Relaxed structures from a DFT study of a proton bound to N at the 180° domain wall on (21-30) in wurtzite AlN

They can include metastable forms and reference structures, such as a clean host or a free molecule. Learned potentials proposed many of the starting structures, and made any amorphous part.

The defect with the wall at one place (Al108HN108, charge +1), relaxed in r2SCAN+rVV10:
217
Lattice="9.9454 0 0 0 8.2116 0 -0.0002 2.931 27.5021" pbc="T T T"
N 2.641 0.24 0.373
N 7.614 0.24 0.374
Al 4.555 0.251 0.379
Al 9.529 0.251 0.379
N 0.155 1.982 0.714
Al 2.07 1.97 0.715
N 5.127 1.982 0.714
Al 7.043 1.97 0.716
N 2.639 5.527 1.397
Al 4.559 5.529 1.402
N 7.612 5.527 1.398
Al 9.532 5.529 1.402
N 0.17 7.278 1.71
Al 2.056 7.272 1.699
N 5.143 7.278 1.71
Al 7.029 7.272 1.7
N 2.654 2.59 2.388
Al 4.545 2.588 2.381
N 7.627 2.59 2.389
Al 9.517 2.588 2.381
N 0.169 4.341 2.729
Al 2.061 4.346 2.718
N 5.142 4.341 2.729
Al 7.033 4.346 2.719
N 2.652 7.867 3.4
Al 4.548 7.869 3.4
N 7.624 7.867 3.401
Al 9.521 7.869 3.401
N 0.166 1.415 3.743
Al 2.064 1.413 3.737
N 5.139 1.415 3.742
Al 7.036 1.413 3.738
N 2.654 4.932 4.42
Al 4.55 4.932 4.416
N 7.626 4.932 4.422
Al 9.522 4.932 4.416
Al 2.066 6.692 4.746
Al 7.039 6.692 4.748
N 0.167 6.691 4.756
N 5.14 6.692 4.755
N 2.655 2.002 5.435
Al 4.552 2.001 5.428
N 7.628 2.002 5.437
Al 9.525 2.001 5.428
N 0.169 3.76 5.777
Al 2.067 3.76 5.765
N 5.141 3.76 5.776
Al 7.039 3.76 5.768
N 2.655 7.28 6.447
Al 4.553 7.28 6.44
Al 9.525 7.279 6.441
N 7.628 7.28 6.451
N 0.169 0.826 6.79
Al 2.067 0.826 6.778
N 5.142 0.827 6.789
Al 7.039 0.828 6.781
N 2.656 4.349 7.468
Al 4.555 4.348 7.46
N 7.629 4.348 7.473
Al 9.526 4.349 7.458
N 0.168 6.109 7.809
Al 2.066 6.108 7.788
N 5.142 6.109 7.804
Al 7.038 6.109 7.793
N 2.655 1.411 8.482
Al 4.554 1.415 8.47
N 7.629 1.414 8.486
Al 9.525 1.414 8.469
N 0.172 3.173 8.823
Al 2.069 3.168 8.801
N 5.143 3.173 8.825
Al 7.039 3.171 8.81
N 2.659 6.7 9.492
Al 4.551 6.696 9.487
N 7.631 6.698 9.502
Al 9.521 6.698 9.49
N 5.145 8.45 9.835
N 0.171 8.453 9.844
Al 2.064 8.452 9.829
Al 7.034 8.453 9.83
N 2.663 3.759 10.509
Al 4.551 3.766 10.508
N 7.64 3.765 10.524
Al 9.528 3.767 10.497
N 0.164 5.52 10.842
Al 2.099 5.505 10.799
N 5.122 5.515 10.828
Al 7.04 5.512 10.811
N 2.648 9.053 11.511
Al 4.566 9.069 11.495
N 7.613 9.061 11.514
Al 9.521 9.087 11.494
Al 2.095 2.575 11.826
Al 7.036 2.579 11.84
N 0.166 2.603 11.865
N 5.125 2.591 11.852
Al 0.338 6.238 12.548
N 2.202 6.117 12.598
Al 5.218 6.128 12.594
N 7.139 6.111 12.608
H 9.232 4.581 12.891
Al 7.706 7.848 12.943
Al 2.771 7.857 12.947
N 4.671 7.862 12.943
N 9.629 7.884 12.949
N 2.203 3.171 13.628
Al 5.213 3.169 13.631
N 7.139 3.181 13.632
Al 0.332 3.068 13.663
N 9.569 4.895 13.82
Al 2.78 4.925 13.922
N 4.662 4.935 13.942
Al 7.569 4.943 13.976
Al 0.272 8.445 14.627
Al 5.245 8.449 14.62
N 2.159 8.453 14.617
N 7.135 8.453 14.621
Al 2.773 1.988 14.971
N 4.652 1.99 14.964
Al 7.715 1.999 14.963
N 9.614 1.979 14.978
N 2.137 5.506 15.602
Al 0.267 5.525 15.671
Al 5.217 5.524 15.659
N 7.119 5.527 15.661
Al 2.745 7.275 15.975
N 4.638 7.278 15.971
Al 7.71 7.286 15.987
N 9.611 7.257 15.954
N 2.157 2.575 16.648
Al 0.265 2.568 16.674
Al 5.234 2.579 16.666
N 7.13 2.581 16.652
Al 2.74 4.333 16.991
N 4.635 4.34 16.985
Al 7.707 4.335 17.007
N 9.61 4.336 16.959
Al 0.257 7.854 17.676
N 2.151 7.854 17.657
Al 5.228 7.861 17.677
N 7.127 7.862 17.667
Al 2.745 9.614 18.015
N 4.641 9.618 18.005
Al 7.713 9.619 18.019
N 9.612 9.611 18.003
Al 0.255 4.925 18.688
N 2.15 4.924 18.668
Al 5.226 4.926 18.693
N 7.126 4.925 18.682
Al 2.742 6.683 19.026
N 4.639 6.685 19.017
Al 7.712 6.685 19.031
N 9.611 6.681 19.012
Al 0.257 10.2 19.709
N 2.153 10.202 19.694
Al 5.228 10.204 19.709
N 7.126 10.205 19.699
N 9.612 3.75 20.024
Al 2.741 3.751 20.039
N 4.638 3.752 20.032
Al 7.713 3.751 20.046
Al 0.256 7.27 20.72
N 2.153 7.271 20.707
Al 5.228 7.272 20.722
N 7.126 7.272 20.712
N 9.612 9.028 21.05
Al 2.743 9.03 21.059
N 4.64 9.031 21.051
Al 7.714 9.03 21.062
Al 0.256 4.338 21.732
N 2.153 4.339 21.721
Al 5.228 4.339 21.735
N 7.126 4.339 21.726
Al 2.743 6.097 22.071
N 4.64 6.098 22.064
Al 7.715 6.098 22.074
N 9.613 6.096 22.062
N 2.155 9.618 22.743
N 7.127 9.619 22.746
Al 0.256 9.617 22.753
Al 5.228 9.618 22.754
Al 2.745 3.167 23.082
N 4.641 3.167 23.08
Al 7.717 3.167 23.085
N 9.614 3.167 23.077
Al 0.258 6.685 23.762
N 2.155 6.683 23.756
Al 5.231 6.686 23.763
N 7.128 6.684 23.758
Al 2.747 8.441 24.099
N 4.643 8.443 24.099
Al 7.719 8.441 24.101
N 9.616 8.442 24.099
Al 0.261 3.752 24.78
N 2.152 3.757 24.77
Al 5.234 3.753 24.782
N 7.125 3.757 24.772
Al 2.75 5.51 25.119
N 4.64 5.508 25.111
Al 7.722 5.51 25.12
N 9.613 5.508 25.11
Al 0.266 9.038 25.8
N 2.152 9.032 25.789
Al 5.238 9.038 25.801
N 7.124 9.032 25.79
Al 2.735 10.781 26.097
N 4.655 10.783 26.102
Al 7.708 10.781 26.098
N 9.628 10.783 26.102
Al 0.252 6.128 26.784
N 2.167 6.117 26.785
Al 5.225 6.128 26.785
N 7.14 6.117 26.786
Al 2.739 7.848 27.121
Al 7.711 7.848 27.122
N 4.653 7.858 27.126
N 9.625 7.858 27.126

The defect with the wall at one place (Al108HN108, charge +1), relaxed in r2SCAN+rVV10:
217
Lattice="9.9454 0 0 0 8.2116 0 -0.0002 2.931 27.5021" pbc="T T T"
N 2.64 0.241 0.376
N 7.613 0.241 0.374
Al 4.555 0.253 0.38
Al 9.527 0.252 0.38
N 0.153 1.984 0.714
Al 2.068 1.971 0.716
N 5.126 1.984 0.713
Al 7.042 1.971 0.715
N 2.637 5.527 1.397
Al 4.557 5.529 1.402
N 7.61 5.527 1.396
Al 9.53 5.529 1.403
N 0.167 7.278 1.711
Al 2.054 7.272 1.7
N 5.14 7.278 1.709
Al 7.027 7.272 1.699
N 2.651 2.589 2.389
Al 4.542 2.587 2.38
N 7.624 2.589 2.389
Al 9.514 2.587 2.381
N 0.165 4.341 2.729
Al 2.057 4.345 2.717
N 5.138 4.34 2.726
Al 7.03 4.345 2.717
N 2.647 7.864 3.402
Al 4.543 7.867 3.399
N 7.62 7.865 3.4
Al 9.517 7.867 3.402
N 0.161 1.413 3.743
Al 2.059 1.41 3.737
N 5.134 1.413 3.74
Al 7.032 1.411 3.736
N 2.648 4.928 4.419
Al 4.544 4.929 4.413
N 7.621 4.929 4.418
Al 9.517 4.929 4.417
Al 2.06 6.688 4.748
Al 7.033 6.689 4.746
N 0.161 6.689 4.758
N 5.134 6.688 4.753
N 2.647 1.996 5.436
Al 4.545 1.996 5.425
N 7.621 1.997 5.435
Al 9.518 1.996 5.429
N 0.161 3.755 5.776
Al 2.058 3.755 5.762
N 5.135 3.754 5.769
Al 7.032 3.756 5.761
Al 4.544 7.275 6.436
N 7.621 7.275 6.449
Al 9.518 7.274 6.445
N 2.646 7.273 6.453
N 0.161 0.822 6.792
Al 2.058 0.821 6.779
N 5.133 0.821 6.787
Al 7.031 0.822 6.776
Al 4.544 4.34 7.449
N 2.646 4.34 7.464
N 7.619 4.343 7.465
Al 9.516 4.34 7.46
N 0.159 6.098 7.812
Al 2.055 6.096 7.794
N 5.133 6.098 7.797
Al 7.031 6.102 7.788
N 2.645 1.406 8.486
Al 4.544 1.407 8.469
N 7.618 1.409 8.48
Al 9.516 1.407 8.476
N 0.157 3.169 8.828
Al 2.052 3.167 8.8
N 5.134 3.168 8.812
Al 7.03 3.167 8.8
N 2.637 6.676 9.506
Al 4.535 6.686 9.469
N 7.621 6.689 9.495
Al 9.518 6.684 9.494
N 0.155 8.442 9.842
Al 2.048 8.436 9.818
N 5.131 8.438 9.831
Al 7.029 8.446 9.816
Al 9.517 3.746 10.518
N 2.647 3.762 10.502
Al 4.533 3.757 10.485
N 7.621 3.759 10.51
N 5.133 5.511 10.836
Al 7.022 5.512 10.816
N 0.143 5.508 10.885
Al 2.039 5.506 10.856
N 2.645 9.007 11.528
Al 4.528 9.026 11.509
N 7.63 9.046 11.521
Al 9.519 9.032 11.531
Al 2.106 2.557 11.806
N 5.095 2.563 11.816
Al 7.027 2.575 11.815
N 0.183 2.564 11.85
N 2.659 6.099 12.545
N 7.553 6.111 12.538
Al 9.455 6.109 12.543
Al 4.543 6.175 12.466
Al 7.042 7.886 12.849
N 0.127 7.833 12.875
Al 2.049 7.835 12.861
N 5.128 7.879 12.868
Al 0.348 3.132 13.609
Al 5.149 3.079 13.594
N 2.264 3.169 13.602
N 7.087 3.179 13.601
N 4.843 4.945 13.932
Al 6.905 4.996 13.863
Al 2.803 4.905 13.964
N 9.792 4.903 13.982
H 8.871 4.63 14.33
Al 0.239 8.46 14.648
N 2.158 8.454 14.635
N 7.158 8.473 14.632
Al 5.238 8.458 14.658
Al 7.729 2.024 14.932
N 9.625 2.016 14.94
Al 2.756 1.973 14.969
N 4.634 1.981 14.98
N 2.24 5.522 15.634
N 7.088 5.541 15.628
Al 0.357 5.553 15.69
Al 5.19 5.556 15.744
Al 2.757 7.307 15.983
N 4.639 7.303 15.991
Al 7.733 7.286 15.964
N 9.629 7.272 15.976
N 2.161 2.586 16.646
N 7.146 2.599 16.633
Al 0.266 2.595 16.657
Al 5.252 2.585 16.669
Al 2.757 4.33 17.022
N 4.644 4.333 17.014
Al 7.727 4.358 16.977
N 9.633 4.365 16.971
Al 0.264 7.876 17.686
N 2.16 7.868 17.668
Al 5.247 7.88 17.695
N 7.142 7.87 17.655
Al 2.75 9.627 18.018
N 4.651 9.632 18.009
Al 7.726 9.633 18.004
N 9.622 9.635 17.996
Al 0.261 4.939 18.696
N 2.158 4.936 18.684
Al 5.245 4.933 18.712
N 7.141 4.937 18.667
Al 2.751 6.695 19.032
N 4.651 6.693 19.019
Al 7.725 6.699 19.026
N 9.622 6.698 19.019
Al 0.264 10.216 19.706
N 2.161 10.215 19.697
Al 5.239 10.216 19.714
N 7.135 10.215 19.689
Al 2.749 3.761 20.05
N 4.647 3.761 20.041
Al 7.724 3.762 20.039
N 9.62 3.762 20.031
Al 0.264 7.282 20.724
N 2.162 7.281 20.713
Al 5.237 7.282 20.726
N 7.134 7.281 20.708
N 9.62 9.041 21.048
Al 2.749 9.04 21.062
N 4.647 9.04 21.052
Al 7.722 9.041 21.056
Al 0.262 4.348 21.737
N 2.159 4.348 21.729
Al 5.236 4.347 21.742
N 7.133 4.348 21.722
Al 2.749 6.106 22.076
N 4.646 6.106 22.067
Al 7.722 6.107 22.072
N 9.619 6.107 22.064
N 2.16 9.626 22.745
N 7.133 9.626 22.742
Al 0.261 9.626 22.753
Al 5.234 9.626 22.755
Al 2.749 3.174 23.087
N 4.646 3.174 23.083
Al 7.723 3.175 23.083
N 9.618 3.175 23.079
Al 0.262 6.693 23.765
N 2.16 6.69 23.76
Al 5.235 6.693 23.766
N 7.133 6.69 23.758
Al 2.75 8.448 24.101
N 4.647 8.45 24.1
Al 7.723 8.448 24.099
N 9.619 8.45 24.098
Al 0.264 3.758 24.783
N 2.155 3.763 24.773
Al 5.237 3.758 24.785
N 7.128 3.763 24.77
Al 2.752 5.516 25.121
N 4.642 5.514 25.112
Al 7.725 5.516 25.119
N 9.615 5.514 25.111
Al 0.267 9.043 25.801
N 2.153 9.036 25.79
Al 5.24 9.043 25.802
N 7.126 9.036 25.789
Al 2.736 10.785 26.099
N 4.656 10.788 26.104
Al 7.709 10.785 26.097
N 9.629 10.788 26.103
Al 0.252 6.132 26.785
N 2.167 6.119 26.787
Al 5.225 6.132 26.785
N 7.14 6.119 26.786
Al 2.738 7.85 27.121
N 4.653 7.862 27.125
Al 7.712 7.851 27.12
N 9.626 7.862 27.125

The defect with the wall at one place (Al108HN108, charge +1), relaxed in r2SCAN+rVV10:
217
Lattice="9.9454 0 0 0 8.2116 0 -0.0002 2.931 27.5021" pbc="T T T"
N 2.644 0.241 0.377
N 7.617 0.241 0.375
Al 4.559 0.253 0.381
Al 9.532 0.252 0.381
N 0.157 1.984 0.716
Al 2.072 1.971 0.718
N 5.13 1.984 0.716
Al 7.045 1.971 0.717
N 2.641 5.528 1.4
Al 4.561 5.53 1.404
N 7.614 5.528 1.398
Al 9.534 5.53 1.405
N 0.172 7.279 1.713
Al 2.058 7.273 1.702
N 5.144 7.279 1.712
Al 7.031 7.273 1.7
N 2.655 2.591 2.392
Al 4.545 2.589 2.382
N 7.628 2.591 2.39
Al 9.518 2.589 2.382
N 0.169 4.342 2.731
Al 2.061 4.347 2.721
N 5.142 4.342 2.73
Al 7.034 4.347 2.719
N 2.651 7.868 3.404
Al 4.547 7.87 3.401
N 7.624 7.868 3.402
Al 9.52 7.87 3.403
N 0.165 1.416 3.744
Al 2.062 1.414 3.74
N 5.138 1.416 3.742
Al 7.035 1.414 3.737
N 2.651 4.932 4.424
Al 4.547 4.932 4.416
N 7.624 4.932 4.421
Al 9.521 4.933 4.418
Al 7.037 6.693 4.747
N 0.165 6.693 4.759
Al 2.063 6.693 4.751
N 5.138 6.692 4.755
N 2.651 2.002 5.439
Al 4.548 2.001 5.426
N 7.624 2.002 5.436
Al 9.521 2.002 5.429
N 0.165 3.76 5.779
Al 2.062 3.761 5.77
N 5.137 3.759 5.774
Al 7.035 3.76 5.764
Al 4.547 7.281 6.437
N 7.624 7.28 6.449
Al 9.522 7.281 6.443
N 2.649 7.28 6.456
N 0.164 0.829 6.793
Al 2.061 0.829 6.783
N 5.136 0.827 6.788
Al 7.034 0.827 6.777
N 2.649 4.348 7.475
Al 4.545 4.347 7.454
N 7.622 4.348 7.468
Al 9.52 4.348 7.46
N 0.163 6.107 7.81
Al 2.059 6.107 7.801
N 5.136 6.106 7.799
Al 7.034 6.107 7.789
N 2.648 1.417 8.488
Al 4.545 1.415 8.467
N 7.62 1.415 8.481
Al 9.518 1.417 8.473
N 0.161 3.176 8.829
Al 2.057 3.175 8.818
N 5.133 3.173 8.818
Al 7.031 3.172 8.804
N 2.64 6.694 9.514
Al 4.538 6.697 9.469
N 7.625 6.695 9.496
Al 9.524 6.699 9.488
N 0.161 8.458 9.839
Al 2.055 8.46 9.83
N 5.131 8.45 9.833
Al 7.031 8.452 9.819
N 2.636 3.763 10.53
Al 4.531 3.76 10.49
N 7.624 3.758 10.511
Al 9.519 3.764 10.507
N 5.139 5.514 10.824
Al 7.025 5.51 10.812
N 0.149 5.528 10.876
Al 2.053 5.52 10.864
Al 4.527 9.044 11.507
N 7.633 9.042 11.523
Al 9.524 9.042 11.523
N 2.637 9.052 11.541
N 5.144 2.578 11.835
Al 7.024 2.575 11.836
N 0.153 2.595 11.891
Al 2.053 2.603 11.895
N 7.546 6.101 12.545
Al 4.592 6.183 12.46
Al 9.427 6.155 12.513
N 2.699 6.12 12.555
Al 7.037 7.88 12.848
N 0.137 7.853 12.864
Al 2.063 7.854 12.86
N 5.129 7.895 12.859
H 0.911 4.781 13.44
Al 4.631 3.092 13.525
Al 9.43 3.143 13.535
N 2.693 3.191 13.56
N 7.513 3.172 13.557
N 4.94 4.947 13.92
Al 6.979 4.919 13.877
N 9.935 4.922 13.86
Al 2.879 4.971 14.003
N 7.147 8.428 14.639
Al 0.246 8.46 14.645
N 2.164 8.457 14.639
Al 5.238 8.444 14.658
Al 2.755 1.969 14.991
N 4.682 1.964 14.996
Al 7.676 1.95 15.006
N 9.594 1.976 14.973
Al 0.327 5.514 15.642
N 2.232 5.521 15.643
N 7.127 5.508 15.636
Al 5.24 5.543 15.743
N 9.638 7.247 15.96
Al 2.758 7.3 15.991
N 4.643 7.28 15.988
Al 7.747 7.254 15.967
Al 0.269 2.581 16.645
N 2.164 2.584 16.651
Al 5.249 2.579 16.678
N 7.135 2.586 16.666
Al 2.76 4.331 17.022
N 4.648 4.331 17.008
Al 7.744 4.339 16.985
N 9.641 4.348 16.961
Al 0.268 7.858 17.676
N 2.164 7.862 17.671
Al 5.25 7.869 17.692
N 7.148 7.854 17.654
Al 2.752 9.62 18.024
N 4.65 9.62 18.015
Al 7.732 9.614 18.02
N 9.628 9.62 17.996
Al 0.268 4.928 18.688
N 2.164 4.929 18.686
Al 5.25 4.925 18.711
N 7.147 4.925 18.671
Al 2.756 6.688 19.034
N 4.656 6.685 19.021
Al 7.73 6.685 19.028
N 9.626 6.685 19.016
Al 0.268 10.205 19.705
N 2.165 10.208 19.701
Al 5.242 10.206 19.717
N 7.139 10.203 19.698
N 4.652 3.753 20.042
Al 7.729 3.752 20.042
N 9.625 3.753 20.028
Al 2.753 3.754 20.052
Al 0.268 7.273 20.722
N 2.166 7.274 20.714
Al 5.241 7.274 20.728
N 7.138 7.272 20.71
N 9.625 9.032 21.05
Al 2.753 9.033 21.064
N 4.651 9.031 21.056
Al 7.727 9.031 21.063
Al 0.266 4.34 21.735
N 2.163 4.342 21.73
Al 5.241 4.34 21.743
N 7.138 4.341 21.725
Al 2.753 6.1 22.077
N 4.651 6.099 22.069
Al 7.726 6.099 22.074
N 9.623 6.099 22.065
N 2.164 9.621 22.748
N 7.137 9.62 22.747
Al 0.265 9.62 22.754
Al 5.238 9.62 22.758
Al 2.753 3.169 23.089
N 4.65 3.168 23.085
Al 7.727 3.168 23.086
N 9.623 3.169 23.08
Al 0.266 6.687 23.765
N 2.164 6.685 23.761
Al 5.239 6.688 23.767
N 7.137 6.685 23.759
Al 2.754 8.443 24.103
N 4.651 8.444 24.103
Al 7.727 8.443 24.102
N 9.623 8.445 24.1
Al 0.268 3.754 24.783
N 2.159 3.759 24.775
Al 5.241 3.754 24.786
N 7.133 3.759 24.773
Al 2.756 5.512 25.123
N 4.646 5.51 25.114
Al 7.729 5.512 25.121
N 9.619 5.51 25.113
Al 0.271 9.04 25.803
N 2.157 9.034 25.793
Al 5.244 9.04 25.804
N 7.13 9.033 25.791
Al 2.74 10.783 26.101
N 4.66 10.785 26.106
Al 7.713 10.783 26.099
N 9.633 10.785 26.105
Al 0.256 6.13 26.786
N 2.171 6.118 26.789
Al 5.229 6.13 26.787
N 7.144 6.118 26.787
Al 2.742 7.849 27.124
Al 7.716 7.849 27.123
N 4.657 7.86 27.128
N 9.63 7.86 27.128

The defect with the wall at one place (Al108HN108, charge +1), relaxed in r2SCAN+rVV10:
217
Lattice="9.9454 0 0 0 8.2116 0 -0.0002 2.931 27.5021" pbc="T T T"
N 2.644 0.24 0.377
N 7.617 0.24 0.375
Al 4.559 0.251 0.381
Al 9.531 0.251 0.381
N 0.157 1.982 0.716
Al 2.072 1.97 0.719
N 5.13 1.983 0.716
Al 7.045 1.97 0.717
N 2.641 5.526 1.4
Al 4.561 5.529 1.405
N 7.614 5.526 1.398
Al 9.534 5.528 1.405
N 0.171 7.278 1.712
Al 2.057 7.272 1.702
N 5.144 7.278 1.712
Al 7.03 7.272 1.7
N 2.655 2.589 2.392
Al 4.545 2.588 2.382
N 7.628 2.589 2.39
Al 9.518 2.587 2.383
N 0.169 4.341 2.732
Al 2.06 4.345 2.721
N 5.142 4.34 2.73
Al 7.033 4.345 2.719
N 2.65 7.866 3.405
Al 4.546 7.868 3.401
N 7.624 7.866 3.401
Al 9.52 7.868 3.403
N 0.165 1.414 3.745
Al 2.062 1.412 3.74
N 5.137 1.414 3.743
Al 7.035 1.412 3.738
N 2.65 4.93 4.424
Al 4.547 4.93 4.416
N 7.624 4.93 4.421
Al 9.52 4.93 4.419
Al 7.036 6.691 4.747
N 0.164 6.691 4.759
Al 2.063 6.691 4.751
N 5.137 6.69 4.755
N 2.65 1.999 5.44
Al 4.547 1.999 5.427
N 7.623 1.999 5.437
Al 9.521 2 5.43
N 0.164 3.758 5.78
Al 2.061 3.758 5.77
N 5.136 3.757 5.775
Al 7.034 3.758 5.765
Al 4.546 7.279 6.437
N 7.623 7.279 6.449
Al 9.521 7.279 6.443
N 2.648 7.278 6.456
N 0.163 0.827 6.794
Al 2.06 0.826 6.784
N 5.135 0.824 6.789
Al 7.033 0.825 6.778
N 2.648 4.345 7.475
Al 4.545 4.344 7.455
N 7.621 4.345 7.468
Al 9.519 4.345 7.461
N 0.162 6.104 7.809
Al 2.058 6.104 7.8
N 5.135 6.104 7.798
Al 7.033 6.105 7.788
N 2.647 1.414 8.49
Al 4.544 1.412 8.468
N 7.619 1.412 8.483
Al 9.517 1.415 8.474
N 0.16 3.174 8.832
Al 2.056 3.173 8.818
N 5.131 3.171 8.82
Al 7.03 3.17 8.805
N 2.639 6.69 9.513
Al 4.535 6.694 9.467
N 7.625 6.692 9.493
Al 9.522 6.695 9.485
N 5.13 8.446 9.835
Al 7.031 8.448 9.823
N 0.16 8.454 9.84
Al 2.055 8.455 9.834
N 2.636 3.762 10.531
Al 4.532 3.757 10.494
N 7.62 3.758 10.513
Al 9.517 3.761 10.512
N 5.137 5.514 10.823
Al 7.023 5.513 10.811
N 0.148 5.527 10.874
Al 2.053 5.52 10.866
N 2.632 9.04 11.545
Al 4.528 9.041 11.504
N 7.626 9.033 11.527
Al 9.523 9.042 11.518
N 5.138 2.579 11.844
Al 7.026 2.572 11.833
N 0.148 2.594 11.895
Al 2.051 2.596 11.883
N 7.539 6.106 12.542
Al 9.425 6.148 12.508
Al 4.593 6.175 12.459
N 2.694 6.116 12.557
N 0.152 7.852 12.882
Al 2.047 7.854 12.897
N 5.14 7.895 12.885
Al 7.022 7.889 12.889
H 0.899 4.78 13.438
Al 4.595 3.065 13.548
Al 9.427 3.117 13.572
N 2.7 3.165 13.578
N 7.545 3.164 13.563
N 4.933 4.935 13.915
Al 6.986 4.917 13.866
N 9.923 4.918 13.859
Al 2.881 4.963 14.002
N 2.631 8.464 14.569
Al 4.546 8.467 14.57
N 7.629 8.453 14.561
Al 9.543 8.466 14.564
N 0.147 1.999 14.897
Al 2.067 1.995 14.902
N 5.139 1.971 14.923
Al 7.041 1.959 14.92
Al 0.326 5.516 15.636
N 2.227 5.509 15.639
N 7.125 5.505 15.626
Al 5.242 5.546 15.731
Al 7.734 7.235 15.994
N 9.658 7.236 15.979
Al 2.741 7.271 16.024
N 4.655 7.267 16.004
Al 0.257 2.592 16.691
N 2.177 2.588 16.676
Al 5.238 2.588 16.706
N 7.158 2.59 16.676
Al 2.765 4.323 17.021
N 4.649 4.336 17.004
Al 7.747 4.334 16.979
N 9.638 4.354 16.962
Al 0.27 7.858 17.671
N 2.16 7.865 17.679
Al 5.253 7.869 17.682
N 7.145 7.857 17.655
Al 2.757 9.621 18.017
N 4.65 9.616 18.014
Al 7.734 9.617 18.011
N 9.623 9.613 18.002
Al 0.269 4.934 18.689
N 2.166 4.932 18.684
Al 5.252 4.93 18.709
N 7.148 4.928 18.666
Al 2.759 6.688 19.04
N 4.658 6.689 19.021
Al 7.732 6.686 19.03
N 9.626 6.689 19.018
Al 0.271 10.204 19.71
N 2.167 10.206 19.7
Al 5.244 10.205 19.718
N 7.14 10.202 19.695
Al 2.754 3.754 20.049
N 4.654 3.753 20.038
Al 7.729 3.752 20.038
N 9.626 3.753 20.025
Al 0.269 7.274 20.723
N 2.167 7.275 20.717
Al 5.242 7.275 20.727
N 7.139 7.273 20.71
Al 2.754 9.034 21.065
N 4.652 9.032 21.056
Al 7.728 9.032 21.061
N 9.625 9.033 21.052
Al 0.267 4.34 21.734
N 2.164 4.342 21.729
Al 5.241 4.34 21.741
N 7.139 4.34 21.722
Al 2.754 6.1 22.078
N 4.651 6.099 22.068
Al 7.727 6.099 22.073
N 9.624 6.099 22.065
N 2.165 9.621 22.749
N 7.138 9.62 22.746
Al 0.266 9.62 22.755
Al 5.239 9.62 22.758
Al 2.754 3.169 23.088
N 4.651 3.168 23.084
Al 7.727 3.168 23.084
N 9.623 3.169 23.079
Al 0.267 6.687 23.765
N 2.164 6.685 23.762
Al 5.24 6.687 23.767
N 7.137 6.684 23.759
Al 2.755 8.443 24.103
N 4.651 8.444 24.103
Al 7.728 8.442 24.101
N 9.624 8.444 24.101
Al 0.268 3.754 24.783
N 2.16 3.758 24.774
Al 5.242 3.754 24.785
N 7.133 3.758 24.771
Al 2.757 5.511 25.123
N 4.647 5.51 25.114
Al 7.73 5.511 25.121
N 9.62 5.51 25.113
Al 0.271 9.039 25.803
N 2.157 9.033 25.793
Al 5.244 9.039 25.804
N 7.13 9.032 25.791
Al 2.74 10.782 26.101
N 4.66 10.784 26.106
Al 7.713 10.782 26.099
N 9.633 10.784 26.104
Al 0.256 6.129 26.787
N 2.171 6.116 26.789
Al 5.229 6.129 26.787
N 7.144 6.116 26.787
Al 2.742 7.848 27.124
Al 7.716 7.848 27.123
N 4.657 7.859 27.128
N 9.63 7.859 27.128
